Relaxed structures: Cc Cu2GeS3(010) on F-43m ZnS(110)

1 cell of Cu2GeS3(010) on 2 of ZnS(110), with [001] along [1-1-2]; the film is strained by +2.9% and +2.1% in the plane and −1.8% along its normal. The learned potential PET-MAD placed the film on the substrate, for up to three pairs of terminations. DFT then relaxed up to 6 Å on each side of the interface, with the rest of the substrate held and the rest of the film rigid, and the same atoms of each slab alone.

The interface (16 Cu, 8 Ge, 44 S and 20 Zn atoms), relaxed in r2SCAN+rVV10:
88
Lattice="3.7975 5.3705 0 -3.7975 5.3705 0 0 0 53.76" pbc="T T F"
S -0.002 4.121 7.225
S -0.002 9.491 7.225
Zn -1.902 3.067 7.79
Zn 1.896 3.068 7.79
Zn 0.002 5.366 9.165
Zn 0.002 10.737 9.165
S -1.898 6.714 9.267
S 1.9 6.714 9.267
S 0.001 4.047 11.124
S 0.001 9.418 11.124
Zn -1.898 2.696 11.173
Zn 1.9 2.696 11.173
Zn 0 0 13.044
Zn 0 5.37 13.044
S -1.899 6.713 13.044
S 1.899 6.713 13.044
Zn -1.899 2.685 14.942
Zn 1.899 2.685 14.942
S 0 4.028 14.942
S 0 9.398 14.942
Zn 0 0 16.841
Zn 0 5.37 16.841
S -1.899 6.713 16.841
S 1.899 6.713 16.841
Zn -1.899 2.685 18.74
Zn 1.899 2.685 18.74
S 0 4.028 18.74
S 0 9.398 18.74
Zn -3.792 5.371 20.635
Zn -0.005 5.373 20.632
S -1.898 6.712 20.627
S 1.899 6.712 20.646
Zn -1.898 2.716 22.515
S 0.013 4.028 22.522
Zn -1.898 8.026 22.548
S -0.012 9.399 22.531
Zn -3.698 5.347 24.448
Zn -0.099 5.345 24.436
S -1.898 6.747 24.447
S 1.898 6.692 24.446
Ge -1.889 2.703 26.333
Cu 1.896 2.686 26.326
S -0.017 3.976 26.308
S 0.024 9.342 26.325
Cu 0.014 0.042 28.128
Cu 0.01 5.404 28.123
S -1.883 6.687 28.146
S 1.897 6.688 28.058
Cu -1.862 2.664 29.917
Ge 1.78 2.663 29.901
S 0.009 4.01 29.934
S -0.011 9.326 29.928
Ge 3.69 5.342 31.803
Cu 0.04 5.358 31.769
S -1.908 6.648 31.766
S 1.924 6.694 31.773
Cu -1.884 2.707 33.598
Cu 1.915 2.71 33.583
S 0.007 4.005 33.615
S 0.009 9.373 33.566
Ge -0.112 5.344 35.378
Cu -3.76 5.357 35.411
S 1.89 6.645 35.416
S -1.879 6.696 35.407
S -0.01 3.963 37.249
Cu -1.858 8.044 37.253
Ge 1.791 8.027 37.287
S 0.025 9.38 37.257
S 1.908 6.688 39.049
Cu 0.015 0.022 39.081
Cu 0.016 5.396 39.066
S -1.891 6.69 39.099
Cu -1.861 2.672 40.894
Ge 1.787 2.659 40.862
S 0.02 4.011 40.89
S -0.009 9.33 40.899
S -1.915 6.651 42.735
S 1.922 6.698 42.733
Ge 3.688 5.334 42.773
Cu 0.042 5.357 42.758
S 0.015 9.359 44.528
S -0.009 3.985 44.625
Cu 1.91 8.015 44.622
Cu -1.897 8.053 44.587
Cu -0.002 0.443 45.852
Ge 0.013 5.758 45.911
S -1.837 6.735 46.499
S 1.853 6.711 46.551

The strained slab of Cc Cu2GeS3(010) alone (16 Cu, 8 Ge and 24 S atoms), relaxed in r2SCAN+rVV10:
48
Lattice="3.7975 5.3705 0 -3.7975 5.3705 0 0 0 33.6" pbc="T T F"
S -0.036 4.032 6.588
S 0.05 9.423 6.651
Ge -1.883 3.082 7.254
Cu 1.898 3.122 7.257
Cu -0.008 5.332 8.491
Cu -3.785 5.384 8.528
S 1.885 6.652 8.512
S -1.884 6.679 8.608
Ge 1.781 2.648 10.369
Cu -1.85 2.653 10.359
S 0.019 4.011 10.396
S -0.02 9.328 10.399
Cu 0.038 5.354 12.238
S -1.911 6.644 12.234
S 1.921 6.69 12.241
Ge 3.687 5.338 12.271
S 0.007 9.369 14.034
Cu -1.886 2.703 14.066
Cu 1.912 2.707 14.051
S 0.005 4.001 14.083
Ge -0.114 5.34 15.846
Cu -3.763 5.353 15.879
S 1.887 6.641 15.884
S -1.881 6.692 15.875
S -0.012 3.959 17.717
Cu -1.861 8.04 17.721
S 0.023 9.376 17.725
Ge 1.789 8.023 17.755
Cu 0.013 0.018 19.549
Cu 0.014 5.392 19.534
S 1.905 6.684 19.517
S -1.894 6.686 19.567
Ge 1.784 2.655 21.33
Cu -1.864 2.668 21.362
S 0.018 4.007 21.358
S -0.012 9.326 21.367
Ge 3.685 5.33 23.241
Cu 0.039 5.354 23.226
S -1.918 6.646 23.203
S 1.92 6.694 23.201
S 0.012 9.355 24.996
S -0.012 3.981 25.093
Cu -1.899 8.049 25.055
Cu 1.907 8.011 25.09
Cu -0.005 0.439 26.32
Ge 0.01 5.754 26.379
S -1.84 6.731 26.967
S 1.85 6.707 27.019
